Relaxed point defects in CdZnGe2As4 (I-4)

Each is one defect in a periodic cell, named by the atoms that it adds and removes. Nearby atoms may have rearranged, and its site needn't be the most stable one. Unless it was free, the lattice is the bulk crystal's, which may come from another functional.

One As vacancy (As23Cd6Ge12Zn6, charge +3), relaxed in r2SCAN:
47
Lattice="2.9088 -8.7263 -5.6449 2.9088 8.7263 -5.6449 8.7263 -2.9088 5.6449" pbc="T T T"
Zn 5.72 -3.002 -8.512
As 7.254 -1.495 -7.235
As 4.412 1.343 -7.179
As 4.401 -4.448 -7.076
Ge 5.609 -0.353 -5.97
Ge 5.781 -5.803 -5.623
Cd 2.908 -2.856 -5.615
Cd 8.676 -2.933 -5.583
As 4.438 4.415 -4.255
As 4.424 -7.22 -4.193
As 13.025 -4.468 -4.22
As 10.33 -1.444 -4.244
As 7.183 -4.472 -4.148
As 4.509 -1.309 -4.105
Ge 5.81 -8.724 -2.884
Ge 11.628 -2.997 -2.867
Zn 2.925 -5.833 -2.85
Zn 8.716 -5.839 -2.778
Ge 5.841 -2.95 -2.814
Zn 2.867 0.09 -2.828
Zn 9.084 -0.266 -2.571
Ge 5.63 3.252 -2.566
As 10.138 -10.09 -1.457
As 7.328 -7.43 -1.454
As 4.26 -4.296 -1.451
As 1.558 -1.517 -1.487
As 7.318 -1.517 -1.465
As 4.3 1.584 -1.464
As 10.136 1.591 -1.482
As 7.415 4.325 -1.454
As 10.089 -4.276 -1.449
Cd 6.037 -5.654 -0.158
Ge 8.78 -8.724 -0.008
Ge 2.924 -2.865 -0.009
Ge 8.715 -2.883 0.009
Cd 5.821 0.041 -0.001
Cd 11.599 -0.049 -0.036
Ge 8.704 2.861 0.031
As 4.293 -1.498 1.448
As 10.116 -7.332 1.487
As 7.365 -4.255 1.531
As 10.074 -1.488 1.468
As 7.326 1.52 1.502
Ge 8.769 -5.795 2.811
Zn 5.827 -2.819 2.813
Ge 8.715 0.013 2.833
Cd 8.733 -2.931 5.62

One As vacancy (As23Cd6Ge12Zn6, charge -3), loosely relaxed in r2SCAN:
47
Lattice="2.9088 -8.7263 -5.6449 2.9088 8.7263 -5.6449 8.7263 -2.9088 5.6449" pbc="T T T"
Zn 5.848 -2.966 -8.496
Ge 8.745 -0.043 -8.462
Zn 5.787 2.932 -8.344
As 7.134 -1.343 -7.158
As 4.403 -4.425 -7.085
As 4.405 1.307 -7.069
Cd 8.676 -2.876 -5.724
Ge 5.779 -5.845 -5.62
Cd 2.918 -2.805 -5.618
Ge 6.076 0.257 -5.55
Cd 2.956 2.965 -5.647
Ge 5.823 5.775 -5.647
Cd 8.347 2.138 -4.998
As 13.026 -4.457 -4.184
As 7.175 -4.421 -4.183
As 10.267 -1.382 -4.237
As 4.565 -1.325 -4.189
As 4.416 -7.196 -4.097
As 4.54 4.393 -4.134
Zn 8.824 0.259 -3.076
Ge 6.055 2.678 -2.999
Ge 11.647 -2.898 -2.857
Zn 8.666 -5.834 -2.795
Ge 5.795 -2.948 -2.776
Zn 2.985 -0.002 -2.823
As 7.376 -1.413 -1.64
As 10.131 -10.115 -1.514
As 10.075 -4.236 -1.493
As 1.558 -1.537 -1.499
As 4.273 1.63 -1.501
As 10.129 1.601 -1.455
As 7.307 4.292 -1.485
As 7.241 -7.313 -1.381
As 4.403 -4.426 -1.249
Ge 8.668 -2.833 -0.074
Cd 5.792 0.034 -0.09
Ge 8.741 -8.718 -0.044
Cd 0.036 0.002 0.011
Ge 8.708 2.971 -0.019
As 7.238 -4.407 1.268
As 4.31 -1.519 1.428
As 10.111 -1.522 1.442
As 10.112 -7.31 1.478
As 7.342 1.535 1.456
Ge 8.7 -5.75 2.766
Zn 5.843 -2.986 2.764
Ge 8.744 0.008 2.794

One As vacancy (As23Cd6Ge12Zn6, charge +1), loosely relaxed in r2SCAN:
47
Lattice="2.9088 -8.7263 -5.6449 2.9088 8.7263 -5.6449 8.7263 -2.9088 5.6449" pbc="T T T"
Ge 8.71 -0.037 -8.486
Zn 5.763 2.899 -8.495
Zn 5.783 -2.892 -8.414
As 4.419 -4.467 -7.106
As 7.184 -1.326 -7.105
As 4.496 1.344 -7.084
Ge 5.819 -5.817 -5.653
Ge 5.768 5.838 -5.662
Cd 8.649 -2.881 -5.645
Cd 2.961 -2.838 -5.626
Ge 6.099 0.298 -5.459
As 4.454 -7.207 -4.182
As 7.197 -4.462 -4.166
As 13.024 -4.449 -4.187
As 10.343 -1.486 -4.214
As 4.591 -1.306 -4.245
As 4.42 4.426 -4.196
Ge 5.803 -2.905 -2.851
Zn 2.938 -0.062 -2.89
Ge 5.817 2.903 -2.903
Zn 8.716 -5.853 -2.801
Ge 11.685 -2.958 -2.751
Zn 8.666 5.832 -2.796
Zn 9.041 -0.265 -2.599
As 4.278 1.548 -1.562
As 10.103 -10.106 -1.481
As 7.319 -7.414 -1.453
As 4.234 -4.285 -1.484
As 10.086 -4.297 -1.45
As 1.506 -1.516 -1.502
As 7.299 -1.531 -1.463
As 10.101 1.579 -1.488
As 7.288 4.264 -1.485
Cd 5.817 -5.813 -0.086
Cd 11.632 -11.624 -0.002
Ge 8.753 -8.732 0.002
Ge 8.683 -2.921 -0.003
Cd 5.752 0.047 -0.035
Cd 11.627 -0.021 -0.045
Ge 8.685 2.917 0.015
As 10.112 -7.311 1.44
As 10.088 -1.551 1.447
As 4.272 -1.525 1.436
As 7.286 -4.312 1.489
As 7.334 1.498 1.467
Ge 8.727 -5.812 2.794
Ge 8.724 -0.023 2.805

One As vacancy (As23Cd6Ge12Zn6, charge -1), loosely relaxed in r2SCAN:
47
Lattice="2.9088 -8.7263 -5.6449 2.9088 8.7263 -5.6449 8.7263 -2.9088 5.6449" pbc="T T T"
Cd 5.81 -0.001 -11.269
Zn 5.831 -2.988 -8.507
Ge 8.691 -0.093 -8.498
Zn 5.733 2.853 -8.459
As 7.109 -1.357 -7.164
As 4.401 -4.44 -7.095
As 4.402 1.345 -7.047
Ge 5.809 -5.844 -5.676
Cd 8.627 -2.881 -5.723
Cd 8.655 2.853 -5.669
Cd 2.974 -2.802 -5.609
Ge 6.157 0.324 -5.583
Cd 2.905 2.93 -5.595
Ge 5.77 5.797 -5.648
As 4.447 -7.213 -4.16
As 13.013 -4.46 -4.159
As 7.174 -4.442 -4.192
As 10.295 -1.466 -4.232
As 4.608 -1.248 -4.242
As 4.518 4.375 -4.137
Ge 6.085 2.714 -3.02
Ge 5.8 -2.901 -2.873
Zn 8.672 -5.839 -2.812
Ge 11.661 -2.936 -2.789
Zn 2.985 -0.026 -2.825
Zn 8.677 5.823 -2.775
Zn 9.05 -0.226 -2.592
As 4.311 1.618 -1.558
As 10.105 -10.091 -1.463
As 7.28 -7.423 -1.457
As 4.243 -4.287 -1.482
As 10.073 -4.289 -1.458
As 1.52 -1.525 -1.487
As 7.302 -1.524 -1.472
As 7.279 4.305 -1.461
As 10.103 1.594 -1.435
Cd 5.741 0.063 -0.056
Ge 8.736 -8.718 0.002
Ge 8.683 -2.912 0.003
Ge 8.661 2.981 0.001
As 10.117 -7.304 1.448
As 4.292 -1.534 1.422
As 7.283 -4.321 1.484
As 10.073 -1.543 1.494
As 7.322 1.52 1.458
Ge 8.727 -5.816 2.808
Ge 8.71 0.008 2.819

One As vacancy (As23Cd6Ge12Zn6, charge -2, atomic moments summing to 0.6 μB), loosely relaxed in r2SCAN:
47
Lattice="2.9088 -8.7263 -5.6449 2.9088 8.7263 -5.6449 8.7263 -2.9088 5.6449" pbc="T T T"
Zn 5.807 -2.963 -8.523
Ge 8.754 -0.045 -8.472
Zn 5.825 2.928 -8.395
As 7.147 -1.384 -7.21
As 4.419 -4.433 -7.095
As 4.425 1.331 -7.093
Ge 5.839 -5.838 -5.669
Cd 8.638 -2.854 -5.681
Cd 2.941 -2.82 -5.616
Ge 6.099 0.2 -5.639
Cd 2.929 2.921 -5.646
Cd 8.196 2.13 -4.982
As 4.468 -7.2 -4.152
As 7.185 -4.432 -4.174
As 13.012 -4.435 -4.192
As 10.284 -1.395 -4.236
As 4.589 -1.307 -4.215
As 4.504 4.414 -4.172
Ge 6.086 2.852 -2.978
Zn 3.003 0.018 -2.852
Zn 8.875 0.122 -2.936
Zn 8.637 -5.845 -2.754
Ge 5.8 -2.944 -2.791
Ge 11.644 -2.907 -2.828
As 7.367 -1.454 -1.594
As 4.36 1.63 -1.561
As 10.123 -10.1 -1.506
As 10.08 -4.261 -1.476
As 1.565 -1.513 -1.517
As 10.118 1.615 -1.449
As 7.319 4.372 -1.436
As 7.188 -7.318 -1.319
As 4.397 -4.412 -1.279
Cd 5.802 0.03 -0.078
Ge 8.741 -8.706 -0.032
Ge 2.906 -2.939 -0.031
Ge 8.658 -2.882 -0.049
Cd 0.035 0.01 -0.002
Ge 8.678 2.98 -0.002
As 7.221 -4.439 1.305
As 4.309 -1.523 1.418
As 10.122 -7.313 1.476
As 10.074 -1.529 1.455
As 7.319 1.539 1.478
Ge 8.716 -5.756 2.769
Zn 5.852 -2.96 2.764
Ge 8.731 0.018 2.807

One As vacancy (As23Cd6Ge12Zn6, charge -4, atomic moments summing to 0.5 μB), relaxed in r2SCAN:
47
Lattice="2.9088 -8.7263 -5.6449 2.9088 8.7263 -5.6449 8.7263 -2.9088 5.6449" pbc="T T T"
Zn 5.829 -2.954 -8.471
Ge 8.752 -0.046 -8.457
Zn 5.801 2.94 -8.317
As 4.384 -4.424 -7.068
As 7.134 -1.333 -7.144
As 4.447 1.312 -7.061
Cd 8.686 -2.878 -5.723
Cd 2.968 2.962 -5.653
Ge 5.8 -5.848 -5.635
Cd 2.897 -2.779 -5.609
Ge 5.827 5.746 -5.624
Ge 6.123 0.286 -5.518
Cd 8.296 2.165 -4.971
As 13.023 -4.464 -4.192
As 7.178 -4.411 -4.186
As 10.266 -1.387 -4.218
As 4.566 -1.275 -4.232
As 4.429 -7.19 -4.098
As 4.508 4.415 -4.101
Zn 8.738 0.239 -3.114
Ge 6.085 2.715 -3.062
Ge 11.664 -2.89 -2.857
Zn 8.647 -5.833 -2.798
Ge 5.743 -2.939 -2.791
Zn 2.989 0.006 -2.843
As 7.367 -1.412 -1.668
As 10.139 -10.124 -1.508
As 10.068 -4.234 -1.519
As 1.591 -1.551 -1.493
As 4.293 1.648 -1.54
As 10.096 1.558 -1.467
As 7.319 4.291 -1.494
As 7.23 -7.311 -1.355
As 4.415 -4.48 -1.187
Ge 8.653 -2.836 -0.088
Cd 5.793 0.041 -0.118
Ge 8.743 -8.726 -0.028
Cd 0.059 -0.012 0.011
Ge 8.708 2.952 -0.025
As 7.252 -4.423 1.273
As 4.325 -1.519 1.426
As 10.111 -1.528 1.433
As 10.124 -7.318 1.492
As 7.331 1.534 1.462
Ge 8.7 -5.766 2.789
Zn 5.854 -2.992 2.754
Ge 8.745 0.002 2.79

One Cd vacancy (As24Cd5Ge12Zn6, charge -2), relaxed in r2SCAN:
47
Lattice="2.9088 -8.7263 -5.6449 2.9088 8.7263 -5.6449 8.7263 -2.9088 5.6449" pbc="T T T"
Zn 5.755 -2.798 -8.593
As 4.443 -4.415 -7.183
As 7.191 -1.375 -7.128
As 4.428 1.364 -7.139
Ge 5.745 -5.838 -5.665
Cd 8.725 -2.926 -5.66
Ge 5.785 -0.015 -5.654
Cd 2.91 -2.937 -5.647
Cd 2.919 2.902 -5.641
As 4.301 -7.425 -4.457
As 13.154 -4.211 -4.428
As 7.155 -4.455 -4.195
As 10.256 -1.395 -4.175
As 7.174 1.382 -4.188
As 4.457 4.445 -4.174
As 4.4 -1.383 -4.136
Zn 2.976 -5.936 -2.967
Ge 5.766 -8.687 -2.898
Ge 11.677 -2.958 -2.897
Zn 8.723 -5.829 -2.833
Ge 5.804 -2.929 -2.833
Zn 8.718 -0.005 -2.82
Ge 5.816 2.907 -2.824
Zn 2.786 -0.067 -2.699
As 7.337 -7.383 -1.487
As 4.273 -4.319 -1.509
As 10.121 -4.282 -1.483
As 7.323 -1.551 -1.453
As 4.271 1.544 -1.469
As 10.118 1.537 -1.475
As 7.373 4.258 -1.464
As 10.334 -10.209 -1.217
As 1.327 -1.427 -1.194
Ge 8.751 -8.774 -0.032
Cd 5.84 -5.81 0.001
Ge 2.905 -2.888 -0.02
Ge 8.736 -2.918 0.005
Cd 5.793 0.011 0.029
Ge 8.797 2.938 0.024
As 10.087 -7.356 1.477
As 7.371 -4.301 1.503
As 4.305 -1.546 1.529
As 10.096 -1.518 1.489
As 7.384 1.533 1.466
Ge 8.793 -5.792 2.881
Zn 5.939 -2.839 2.95
Ge 8.678 -0.03 2.869

One Zn vacancy (As24Cd6Ge12Zn5, charge -2), relaxed in r2SCAN:
47
Lattice="2.9088 -8.7263 -5.6449 2.9088 8.7263 -5.6449 8.7263 -2.9088 5.6449" pbc="T T T"
Zn 5.813 -2.919 -8.463
As 4.599 1.4 -7.305
As 4.433 -4.451 -7.075
As 7.219 -1.393 -7.103
Cd 3.029 2.831 -5.762
Ge 5.779 -0.004 -5.693
Ge 5.804 -5.873 -5.609
Cd 8.75 -2.921 -5.644
Cd 2.969 -8.605 -5.505
As 7.197 -4.425 -4.186
As 13.001 -4.42 -4.17
As 4.459 -1.408 -4.183
As 10.281 -1.408 -4.18
As 7.192 1.385 -4.221
As 4.449 4.432 -4.208
As 4.394 -7.031 -3.965
Ge 5.785 -8.713 -2.859
Zn 8.745 0.015 -2.855
Ge 5.823 2.899 -2.858
Zn 8.706 -5.811 -2.798
Ge 5.802 -2.942 -2.803
Ge 11.653 -2.906 -2.77
Zn 2.904 -0.027 -2.832
As 4.116 -4.328 -1.681
As 7.316 -7.368 -1.452
As 7.356 -1.54 -1.489
As 4.3 1.533 -1.481
As 10.135 1.538 -1.466
As 7.357 4.263 -1.482
As 10.122 -10.079 -1.436
As 10.126 -4.312 -1.417
As 1.473 -1.485 -1.422
Cd 5.706 -5.734 -0.13
Ge 2.937 -2.918 -0.065
Ge 8.753 -8.665 0.046
Ge 8.725 -2.907 -0.005
Cd 5.83 -0.006 -0.004
Ge 8.74 2.896 -0.003
Cd 11.563 -5.926 0.131
As 7.31 -4.289 1.426
As 10.13 -1.505 1.433
As 4.269 -1.521 1.456
As 7.358 1.524 1.484
As 10.135 -7.467 1.694
Ge 8.728 -5.796 2.789
Zn 5.831 -2.879 2.819
Ge 8.751 -0.003 2.826

One Ge vacancy (As24Cd6Ge11Zn6, charge -4), relaxed in r2SCAN:
47
Lattice="2.9088 -8.7263 -5.6449 2.9088 8.7263 -5.6449 8.7263 -2.9088 5.6449" pbc="T T T"
Cd 5.809 0.004 -11.268
Zn 5.913 -3.013 -8.61
Ge 8.721 -0.032 -8.459
Zn 5.786 2.905 -8.358
As 4.432 -4.448 -7.122
As 7.223 -1.451 -7.131
As 4.441 1.336 -6.98
Cd 8.88 -3.053 -5.808
Ge 5.802 -5.956 -5.719
Ge 11.621 0 -5.654
Cd 2.912 -2.91 -5.643
Ge 5.989 -0.014 -5.58
Ge 5.694 5.836 -5.601
Cd 8.585 2.791 -5.461
Cd 3.046 3.057 -5.469
As 7.157 -4.446 -4.271
As 4.472 -1.387 -4.184
As 10.271 -1.438 -4.191
As 4.403 -7.194 -4.103
As 13.028 -4.462 -4.14
As 4.726 4.359 -3.993
As 6.972 1.44 -3.944
Zn 8.701 0.058 -2.952
Zn 8.7 -5.822 -2.898
Ge 5.808 -2.96 -2.837
Ge 11.696 -2.905 -2.804
Ge 11.602 2.923 -2.79
Zn 3.004 0.084 -2.748
Zn 8.61 5.786 -2.718
As 4.368 1.779 -1.671
As 7.26 4.031 -1.703
As 10.104 -10.085 -1.486
As 10.099 -4.28 -1.492
As 1.525 -1.476 -1.517
As 7.324 -1.528 -1.501
As 7.304 -7.315 -1.441
As 4.279 -4.261 -1.385
As 10.138 1.493 -1.428
Cd 5.688 0.122 -0.171
Ge 8.72 3.016 -0.095
Ge 8.693 -2.903 -0.022
As 4.296 -1.48 1.421
As 10.1 -1.507 1.447
As 7.36 1.537 1.38
As 10.08 -7.338 1.499
As 7.324 -4.282 1.484
Ge 8.717 0.03 2.783

One Ge vacancy (As24Cd6Ge11Zn6, charge -3, atomic moments summing to 0.6 μB), relaxed in r2SCAN:
47
Lattice="2.9088 -8.7263 -5.6449 2.9088 8.7263 -5.6449 8.7263 -2.9088 5.6449" pbc="T T T"
Cd 5.818 0.007 -11.274
Zn 5.884 -2.988 -8.524
Ge 8.721 -0.029 -8.461
Zn 5.789 2.904 -8.383
As 4.431 -4.455 -7.107
As 7.236 -1.431 -7.101
As 4.432 1.343 -7.012
Cd 8.879 -3.069 -5.813
Ge 5.808 -5.958 -5.705
Ge 11.623 -0.002 -5.653
Cd 2.911 -2.892 -5.639
Ge 5.953 0.014 -5.578
Ge 5.742 5.806 -5.604
Cd 8.625 2.806 -5.5
Cd 2.993 3.002 -5.509
As 7.163 -4.447 -4.274
As 4.467 -1.374 -4.177
As 10.255 -1.438 -4.205
As 4.408 -7.2 -4.109
As 13.045 -4.45 -4.137
As 7.004 1.488 -3.965
As 4.645 4.342 -4.039
Zn 8.703 -5.824 -2.904
Ge 5.819 -2.949 -2.852
Zn 8.71 0.045 -2.903
Ge 11.678 -2.907 -2.805
Ge 11.615 2.92 -2.799
Zn 3.001 0.074 -2.717
Zn 8.623 5.788 -2.711
As 4.36 1.794 -1.684
As 7.29 4.022 -1.707
As 10.107 -10.087 -1.483
As 7.319 -7.325 -1.454
As 10.093 -4.281 -1.497
As 1.529 -1.502 -1.494
As 7.318 -1.523 -1.496
As 4.299 -4.273 -1.415
As 10.118 1.521 -1.433
Cd 5.677 0.124 -0.176
Ge 8.718 3.021 -0.058
Ge 8.699 -2.905 -0.016
As 4.302 -1.486 1.428
As 7.355 1.529 1.379
As 10.087 -7.339 1.488
As 7.327 -4.277 1.485
As 10.091 -1.522 1.467
Ge 8.714 0.029 2.791

One interstitial As atom (As25Cd6Ge12Zn6, charge +1), loosely relaxed in r2SCAN:
49
Lattice="2.9088 -8.7263 -5.6449 2.9088 8.7263 -5.6449 8.7263 -2.9088 5.6449" pbc="T T T"
Zn 6.766 -2.815 -8.438
As 4.4 1.447 -7.068
As 7.476 -1.153 -7.002
As 3.872 -4.629 -6.869
Ge 5.754 -5.785 -5.721
Ge 5.803 0.036 -5.687
Cd 8.817 -2.945 -5.629
Ge 11.609 -0.032 -5.641
Cd 2.947 8.576 -5.543
As 4.757 4.354 -4.383
As 7.186 -4.427 -4.273
As 4.452 -7.204 -4.205
As 4.467 -1.35 -4.206
As 7.251 1.33 -4.229
As 12.76 -4.417 -4.129
As 10.222 -1.359 -4.14
As 1.769 5.009 -3.297
Ge 5.947 -8.626 -2.895
Zn 8.728 -5.769 -2.872
Ge 5.866 -2.896 -2.923
Zn 2.833 -0.028 -2.869
Ge 5.877 2.813 -2.924
Zn 8.617 5.737 -2.876
Zn 2.911 -5.817 -2.843
Zn 8.704 -0.003 -2.792
Ge 11.569 2.883 -2.817
Ge 11.551 -2.802 -2.72
As 4.401 -4.29 -1.598
As 4.187 1.602 -1.611
As 7.435 -7.313 -1.489
As 10.001 -4.198 -1.472
As 1.522 -1.589 -1.49
As 7.266 -1.497 -1.483
As 7.25 4.219 -1.548
As 10.054 1.549 -1.443
As 9.944 -10.353 -1.345
Ge 3.093 -2.891 -0.162
Cd 5.71 0.102 -0.123
Cd 5.837 -5.831 -0.048
Ge 8.613 -2.868 -0.002
Ge 8.569 2.878 -0.04
Cd 11.55 0.076 0.104
Cd 11.412 -5.606 0.163
As 4.338 -1.488 1.405
As 10.041 -7.359 1.503
As 7.31 -4.309 1.468
As 10 -1.535 1.486
As 7.243 1.469 1.472
Ge 8.428 -0.239 2.868

One interstitial As atom (As25Cd6Ge12Zn6, charge +3), loosely relaxed in r2SCAN:
49
Lattice="2.9088 -8.7263 -5.6449 2.9088 8.7263 -5.6449 8.7263 -2.9088 5.6449" pbc="T T T"
Zn 5.741 -2.865 -8.372
As 4.399 -4.454 -7.099
As 7.266 -1.408 -7.116
As 4.507 1.33 -7.137
Ge 5.763 -5.84 -5.662
Cd 8.728 -3.039 -5.686
Ge 5.822 -0.094 -5.653
As 6.87 1.805 -4.427
As 4.154 4.671 -4.412
As 10.421 -1.559 -4.342
As 4.423 -7.215 -4.188
As 7.186 -4.5 -4.21
As 4.446 -1.408 -4.183
As 13.1 -4.367 -4.141
Ge 5.313 3.13 -3.003
Ge 5.805 -8.739 -2.873
Zn 2.929 -5.816 -2.853
Ge 5.837 -2.934 -2.908
Zn 2.879 -0.007 -2.915
Zn 8.694 -5.831 -2.788
Ge 11.692 -2.967 -2.803
Zn 9.227 -0.575 -2.573
As 7.618 1.544 -2.126
As 7.401 4.038 -1.752
As 10.112 -10.127 -1.52
As 7.323 -7.409 -1.486
As 4.297 -4.258 -1.535
As 10.118 -4.307 -1.48
As 7.317 -1.587 -1.455
As 1.511 -1.502 -1.547
As 4.18 1.547 -1.53
As 10.108 1.623 -1.487
Ge 8.778 -8.724 -0.075
Cd 5.919 -5.731 -0.143
Ge 2.899 -2.86 -0.119
Cd 11.618 -0.136 -0.079
Cd 11.619 -5.828 0.008
Ge 8.758 -2.942 -0.022
Cd 5.793 0.064 -0.024
Ge 8.76 2.947 0.209
As 7.366 -4.288 1.428
As 4.245 -1.515 1.4
As 10.069 -1.521 1.439
As 10.093 -7.37 1.457
As 7.335 1.512 1.53
Ge 8.776 -5.779 2.723
Zn 5.835 -2.855 2.691
Ge 8.732 -0.019 2.82
Cd 8.753 -2.883 5.584

One interstitial As atom (As25Cd6Ge12Zn6, charge -1), loosely relaxed in r2SCAN:
49
Lattice="2.9088 -8.7263 -5.6449 2.9088 8.7263 -5.6449 8.7263 -2.9088 5.6449" pbc="T T T"
Zn 5.846 -2.898 -8.422
As 4.432 -4.413 -7.111
As 7.214 -1.351 -7.08
As 4.471 1.365 -7.128
As 12.388 -1.959 -6.44
Ge 5.831 -5.777 -5.671
Cd 8.669 2.81 -5.742
Cd 3.018 -8.662 -5.568
Cd 8.782 -2.828 -5.587
Ge 5.799 -0.012 -5.629
Ge 11.424 -0.058 -5.396
As 7.225 -4.423 -4.178
As 4.43 -1.431 -4.178
As 7.132 1.404 -4.152
As 4.386 4.461 -4.219
As 4.503 -7.135 -4.149
As 13.066 -4.37 -4.101
As 10.055 -1.33 -3.858
Zn 8.777 -5.852 -2.868
Zn 2.92 -0.015 -2.864
Ge 5.816 -8.727 -2.835
Zn 2.923 -5.815 -2.831
Ge 5.813 -2.934 -2.815
Ge 11.618 -2.892 -2.782
Ge 5.774 2.966 -2.848
Zn 8.509 0.067 -2.612
As 7.326 4.457 -1.608
As 7.383 -7.406 -1.485
As 4.246 -4.262 -1.461
As 10.099 -4.281 -1.467
As 1.444 -1.487 -1.542
As 4.245 1.582 -1.531
As 10.054 1.646 -1.491
As 7.211 -1.55 -1.333
Cd 11.664 0.079 -0.154
Ge 2.801 -2.86 -0.077
Ge 8.789 3.181 -0.113
Cd 11.568 -5.853 0.006
Ge 8.746 -2.89 -0.02
Cd 5.804 0.203 0.033
As 7.411 -4.419 1.307
As 4.184 -1.462 1.329
As 10.257 -1.527 1.333
As 7.527 1.741 1.308
As 10.073 -7.383 1.502
Zn 5.84 -3.01 2.44
Ge 8.933 0.098 2.559
Ge 8.716 -5.824 2.77
As 6.754 -0.732 2.827

One interstitial As atom (As25Cd6Ge12Zn6, charge -3), loosely relaxed in r2SCAN:
49
Lattice="2.9088 -8.7263 -5.6449 2.9088 8.7263 -5.6449 8.7263 -2.9088 5.6449" pbc="T T T"
Zn 5.747 -2.884 -8.488
As 4.376 -4.52 -7.252
As 7.164 -1.338 -7.122
As 4.42 1.418 -7.096
As 12.205 -1.893 -6.484
Cd 3.024 -8.503 -5.736
Ge 5.818 -5.704 -5.695
Cd 8.662 2.829 -5.702
Cd 8.771 -2.774 -5.618
Ge 5.783 0.011 -5.643
Ge 11.333 -0.003 -5.416
As 7.266 -4.414 -4.199
As 13.097 -4.259 -4.2
As 4.488 -1.529 -4.238
As 4.384 4.488 -4.228
As 4.509 -7.101 -4.142
As 7.109 1.397 -4.13
As 10.016 -1.296 -3.829
Zn 8.802 -5.885 -3.005
Zn 2.98 -0.157 -2.949
Ge 11.602 2.881 -2.87
Ge 5.798 -8.707 -2.84
Zn 2.901 -5.814 -2.829
Ge 5.872 -2.959 -2.812
Ge 11.616 -2.875 -2.8
Ge 5.752 2.988 -2.836
Zn 8.458 0.058 -2.535
As 7.325 4.562 -1.679
As 4.195 1.577 -1.574
As 7.352 -7.343 -1.508
As 4.26 -4.274 -1.471
As 10.083 -4.31 -1.523
As 1.454 -1.537 -1.538
As 9.975 1.714 -1.465
As 7.164 -1.554 -1.235
Cd 11.592 -5.916 -0.097
Ge 2.827 -2.862 -0.075
Cd 11.56 0.143 -0.123
Ge 8.661 3.251 -0.08
Ge 8.785 -2.93 -0.024
Cd 5.849 0.448 0.081
As 7.391 -4.384 1.349
As 10.34 -1.646 1.299
As 4.18 -1.36 1.254
As 7.655 1.704 1.447
As 10.054 -7.379 1.47
Zn 5.854 -2.8 2.379
As 7.006 -0.631 2.812
Ge 9.292 -0.968 3.412

One interstitial As atom (As25Cd6Ge12Zn6, charge +2, atomic moments summing to 0.6 μB), loosely relaxed in r2SCAN:
49
Lattice="2.9088 -8.7263 -5.6449 2.9088 8.7263 -5.6449 8.7263 -2.9088 5.6449" pbc="T T T"
Zn 5.773 -2.865 -8.344
As 4.402 -4.469 -7.103
As 7.278 -1.405 -7.074
As 4.482 1.344 -7.117
Ge 5.766 -5.85 -5.66
Cd 8.744 -3.078 -5.687
Ge 5.82 -0.073 -5.65
As 6.901 1.799 -4.444
As 4.135 4.686 -4.42
As 10.405 -1.566 -4.323
As 4.428 -7.242 -4.192
As 7.172 -4.501 -4.195
As 4.443 -1.398 -4.178
As 13.098 -4.381 -4.089
Ge 5.382 3.18 -3.026
Ge 5.809 -8.757 -2.864
Zn 2.922 -5.848 -2.853
Ge 5.807 -2.955 -2.892
Zn 2.896 0.023 -2.891
Zn 8.715 -5.838 -2.81
Ge 11.685 -2.957 -2.794
Zn 9.171 -0.561 -2.6
As 7.659 1.525 -2.164
As 7.332 4.133 -1.681
As 1.514 -1.502 -1.562
As 4.216 1.588 -1.552
As 10.11 -10.138 -1.515
As 7.346 -7.414 -1.502
As 4.269 -4.279 -1.524
As 10.116 -4.305 -1.479
As 7.308 -1.631 -1.451
As 10.102 1.623 -1.531
Cd 5.939 -5.738 -0.156
Ge 8.773 -8.741 -0.062
Ge 2.887 -2.856 -0.114
Cd 11.583 -0.107 -0.071
Cd 5.819 0.083 -0.063
Cd 11.633 -5.822 -0.004
Ge 8.745 -2.963 -0.006
Ge 8.759 3.009 0.153
As 10.119 -7.38 1.444
As 7.359 -4.301 1.445
As 4.264 -1.507 1.384
As 10.065 -1.523 1.44
As 7.358 1.531 1.498
Ge 8.784 -5.798 2.708
Zn 5.799 -2.885 2.724
Ge 8.718 -0.017 2.81
Cd 8.729 -2.923 5.603

One interstitial As atom (As25Cd6Ge12Zn6, charge -2, atomic moments summing to 0.6 μB), loosely relaxed in r2SCAN:
49
Lattice="2.9088 -8.7263 -5.6449 2.9088 8.7263 -5.6449 8.7263 -2.9088 5.6449" pbc="T T T"
Zn 5.752 -2.874 -8.497
Zn 5.803 2.908 -8.469
As 4.411 -4.508 -7.191
As 7.155 -1.338 -7.122
As 4.402 1.42 -7.087
As 12.216 -1.909 -6.496
Cd 2.999 -8.484 -5.772
Ge 5.847 -5.723 -5.66
Cd 8.65 2.838 -5.703
Cd 8.754 -2.785 -5.627
Ge 5.779 0.015 -5.644
Ge 11.354 0.006 -5.419
As 4.491 -7.113 -4.157
As 7.279 -4.418 -4.177
As 13.086 -4.272 -4.215
As 4.503 -1.528 -4.229
As 4.384 4.488 -4.22
As 7.111 1.4 -4.135
As 10.021 -1.302 -3.862
Zn 8.809 -5.893 -2.977
Zn 3.026 -0.167 -2.908
Ge 11.601 2.893 -2.865
Ge 5.79 -8.717 -2.846
Ge 5.88 -2.957 -2.8
Ge 11.616 -2.869 -2.808
Ge 5.749 2.977 -2.845
Zn 8.48 0.061 -2.561
As 7.296 4.529 -1.684
As 7.341 -7.347 -1.505
As 4.249 -4.262 -1.474
As 10.101 -4.308 -1.519
As 1.459 -1.516 -1.542
As 4.222 1.576 -1.546
As 9.982 1.707 -1.467
As 7.202 -1.552 -1.25
Cd 11.587 -5.905 -0.07
Ge 2.821 -2.86 -0.069
Cd 11.552 0.149 -0.098
Ge 8.656 3.237 -0.098
Ge 8.795 -2.932 -0.012
Cd 5.881 0.394 0.069
As 7.397 -4.389 1.34
As 10.363 -1.669 1.348
As 4.187 -1.374 1.266
As 7.66 1.715 1.446
As 10.056 -7.371 1.482
Zn 5.828 -2.86 2.389
As 6.926 -0.613 2.753
Ge 9.204 -0.813 3.306
